Relaxed point defects in WMo (Fd-3m)

Each is one defect in a periodic cell, named by the atoms that it adds and removes. Nearby atoms may have rearranged, and its site needn't be the most stable one. Unless it was free, the lattice is the bulk crystal's, which may come from another functional.

Ru in place of one W atom (Mo32RuW31), relaxed in r2SCAN:
64
Lattice="-6.3201 -6.3201 6.3201 -6.3201 6.3201 6.3201 -6.3201 6.3201 -6.3201" pbc="T T T"
Mo -7.119 5.52 -3.936
Mo -8.687 3.951 -2.367
W -5.526 3.955 -2.371
W -8.683 7.113 -2.372
W -10.264 2.375 -0.791
Mo -7.107 2.372 -0.789
W -3.947 2.372 -0.788
Mo -10.266 5.531 -0.789
W -7.106 5.533 -0.788
W -10.267 8.691 -0.788
Ru -11.846 0.793 0.792
Mo -8.712 0.792 0.791
W -5.526 0.792 0.791
Mo -2.339 0.792 0.791
Mo -11.846 3.926 0.791
W -8.689 3.949 0.791
Mo -5.526 3.952 0.791
W -11.846 7.112 0.791
Mo -8.686 7.112 0.791
Mo -11.846 10.299 0.791
W -10.264 -0.791 2.374
Mo -7.107 -0.788 2.372
W -3.947 -0.787 2.371
W -13.429 2.375 2.374
Mo -10.254 2.385 2.384
W -7.106 2.372 2.371
Mo -3.946 2.372 2.372
Mo -13.426 5.531 2.371
W -10.267 5.533 2.371
Mo -7.106 5.532 2.372
W -13.426 8.691 2.371
Mo -10.266 8.693 2.372
Mo -11.846 0.792 3.925
W -8.689 0.792 3.949
W -11.846 3.949 3.949
Mo -15.005 3.951 3.95
Mo -8.687 -2.366 3.95
W -5.526 -2.371 3.954
Mo -5.526 0.792 3.951
Mo -8.684 3.954 3.953
W -5.526 3.955 3.954
W -15.009 7.113 3.954
Mo -11.846 7.112 3.951
W -8.683 7.112 3.954
Mo -7.119 -3.936 5.519
Mo -10.266 -0.788 5.53
W -7.106 -0.787 5.532
Mo -13.426 2.372 5.53
W -10.267 2.372 5.532
Mo -7.106 2.373 5.531
Mo -16.574 5.52 5.519
W -13.426 5.533 5.532
Mo -10.266 5.532 5.531
W -7.109 5.53 5.529
W -8.683 -2.371 7.112
W -11.846 0.792 7.112
Mo -8.686 0.792 7.111
W -15.009 3.955 7.112
Mo -11.846 3.952 7.111
W -8.684 3.955 7.112
W -10.267 -0.787 8.691
W -13.426 2.372 8.691
Mo -10.266 2.372 8.692
Mo -11.846 0.792 10.298

Ru in place of one Mo atom (Mo31RuW32), relaxed in r2SCAN:
64
Lattice="-6.3201 -6.3201 6.3201 -6.3201 6.3201 6.3201 -6.3201 6.3201 -6.3201" pbc="T T T"
Mo -7.105 5.534 -3.949
Mo -8.687 3.952 -2.368
W -5.525 3.952 -2.369
W -8.687 7.113 -2.369
W -10.266 2.372 -0.765
Mo -7.108 2.372 -0.787
W -3.946 2.372 -0.789
Mo -10.266 5.531 -0.787
W -7.107 5.531 -0.788
W -10.266 8.692 -0.789
W -11.85 0.788 0.788
Mo -8.675 0.78 0.78
W -5.526 0.793 0.792
Mo -2.366 0.793 0.792
Mo -11.858 3.964 0.78
W -8.683 3.956 0.788
Mo -5.527 3.952 0.791
W -11.846 7.113 0.792
Mo -8.687 7.111 0.792
Mo -11.846 10.273 0.792
W -10.266 -0.765 2.371
Mo -7.108 -0.786 2.372
W -3.946 -0.788 2.371
W -13.403 2.372 2.371
Ru -10.266 2.372 2.372
W -7.129 2.372 2.372
Mo -3.946 2.372 2.371
Mo -13.425 5.531 2.372
W -10.266 5.509 2.371
Mo -7.107 5.531 2.371
W -13.426 8.692 2.371
Mo -10.266 8.692 2.371
Mo -8.687 -2.367 3.951
W -5.525 -2.369 3.951
Mo -11.858 0.781 3.963
W -8.683 0.788 3.955
Mo -5.527 0.792 3.951
Mo -15.006 3.952 3.951
W -11.85 3.956 3.955
Mo -8.674 3.964 3.963
W -5.526 3.952 3.951
W -15.007 7.113 3.951
Mo -11.846 7.111 3.951
W -8.687 7.113 3.951
Mo -7.105 -3.948 5.533
Mo -10.266 -0.786 5.53
W -7.107 -0.787 5.531
Mo -13.425 2.372 5.53
W -10.266 2.372 5.509
Mo -7.107 2.372 5.53
Mo -16.586 5.534 5.533
W -13.425 5.531 5.53
Mo -10.266 5.531 5.53
W -7.105 5.534 5.533
W -8.687 -2.369 7.112
W -11.845 0.793 7.112
Mo -8.687 0.792 7.111
W -15.007 3.952 7.112
Mo -11.846 3.952 7.111
W -8.687 3.951 7.112
W -10.266 -0.788 8.692
W -13.426 2.372 8.692
Mo -10.266 2.372 8.692
Mo -11.846 0.793 10.272

One W vacancy (Mo32W31), relaxed in r2SCAN:
63
Lattice="-6.3201 -6.3201 6.3201 -6.3201 6.3201 6.3201 -6.3201 6.3201 -6.3201" pbc="T T T"
Mo -7.093 5.547 -3.967
Mo -8.688 3.953 -2.373
W -5.527 3.954 -2.374
W -8.686 7.113 -2.374
W -10.281 2.359 -0.779
Mo -7.106 2.373 -0.793
W -3.951 2.371 -0.791
Mo -10.267 5.534 -0.793
W -7.111 5.529 -0.789
W -10.269 8.689 -0.791
Mo -8.724 0.79 0.79
W -5.53 0.79 0.79
Mo -2.336 0.79 0.79
Mo -11.85 3.916 0.79
W -8.694 3.946 0.787
Mo -5.53 3.95 0.79
W -11.85 7.11 0.79
Mo -8.69 7.11 0.79
Mo -11.85 10.304 0.79
W -10.281 -0.779 2.359
Mo -7.106 -0.793 2.373
W -3.951 -0.791 2.371
W -13.42 2.359 2.359
Mo -10.287 2.353 2.353
W -7.109 2.371 2.371
Mo -3.954 2.373 2.373
Mo -13.433 5.534 2.373
W -10.269 5.531 2.371
Mo -7.113 5.527 2.366
W -13.431 8.689 2.371
Mo -10.267 8.686 2.373
Mo -11.85 0.79 3.916
W -8.694 0.787 3.946
W -11.853 3.946 3.946
Mo -8.693 3.947 3.947
Mo -8.688 -2.373 3.953
W -5.527 -2.374 3.954
Mo -5.53 0.79 3.95
Mo -15.013 3.953 3.953
W -5.533 3.954 3.954
W -15.014 7.113 3.954
Mo -11.85 7.11 3.95
W -8.686 7.107 3.954
Mo -7.093 -3.967 5.547
Mo -10.267 -0.793 5.534
W -7.111 -0.789 5.529
Mo -13.433 2.373 5.534
W -10.269 2.371 5.531
Mo -7.113 2.366 5.527
Mo -16.607 5.547 5.547
W -13.429 5.529 5.529
Mo -10.274 5.527 5.527
W -7.099 5.541 5.541
W -8.686 -2.374 7.113
W -11.85 0.79 7.11
Mo -8.69 0.79 7.11
W -15.014 3.954 7.113
Mo -11.85 3.95 7.11
W -8.686 3.954 7.107
W -10.269 -0.791 8.689
W -13.431 2.371 8.689
Mo -10.267 2.373 8.686
Mo -11.85 0.79 10.304

One Mo vacancy (Mo31W32), relaxed in r2SCAN:
63
Lattice="-6.3201 -6.3201 6.3201 -6.3201 6.3201 6.3201 -6.3201 6.3201 -6.3201" pbc="T T T"
Mo -7.107 5.533 -3.952
W -5.53 3.949 -2.37
Mo -8.687 3.953 -2.375
W -8.692 7.11 -2.37
W -10.27 2.37 -0.758
Mo -7.113 2.372 -0.787
W -3.95 2.37 -0.79
Mo -10.268 5.527 -0.787
W -7.107 5.533 -0.793
W -10.27 8.69 -0.79
W -11.842 0.798 0.798
Mo -8.705 0.805 0.805
W -5.529 0.79 0.79
Mo -2.375 0.787 0.787
Mo -11.835 3.935 0.805
W -8.698 3.942 0.798
Mo -5.525 3.953 0.787
W -11.85 7.112 0.79
Mo -8.687 7.115 0.787
Mo -11.853 10.265 0.787
W -10.27 -0.758 2.37
Mo -7.113 -0.787 2.372
W -3.95 -0.79 2.37
W -13.398 2.37 2.37
W -7.142 2.37 2.37
Mo -3.95 2.37 2.37
Mo -13.427 5.527 2.372
W -10.27 5.498 2.37
Mo -7.113 5.527 2.368
W -13.43 8.69 2.37
Mo -10.27 8.69 2.37
W -5.53 -2.37 3.949
Mo -11.835 0.805 3.935
W -8.698 0.798 3.942
W -11.842 3.942 3.942
Mo -8.705 3.935 3.935
W -15.01 7.11 3.949
Mo -8.687 -2.375 3.953
Mo -5.525 0.787 3.953
Mo -15.016 3.953 3.953
W -5.529 3.95 3.95
Mo -11.853 7.115 3.953
W -8.69 7.112 3.95
Mo -7.107 -3.952 5.533
Mo -10.268 -0.787 5.527
W -7.107 -0.793 5.533
Mo -13.427 2.372 5.527
W -10.27 2.37 5.498
Mo -7.113 2.368 5.527
Mo -16.593 5.533 5.533
W -13.433 5.533 5.533
Mo -10.272 5.527 5.527
W -7.113 5.527 5.527
W -8.692 -2.37 7.11
W -11.85 0.79 7.112
Mo -8.687 0.787 7.115
W -15.01 3.949 7.11
Mo -11.853 3.953 7.115
W -8.69 3.95 7.112
W -10.27 -0.79 8.69
W -13.43 2.37 8.69
Mo -10.27 2.37 8.69
Mo -11.853 0.787 10.265
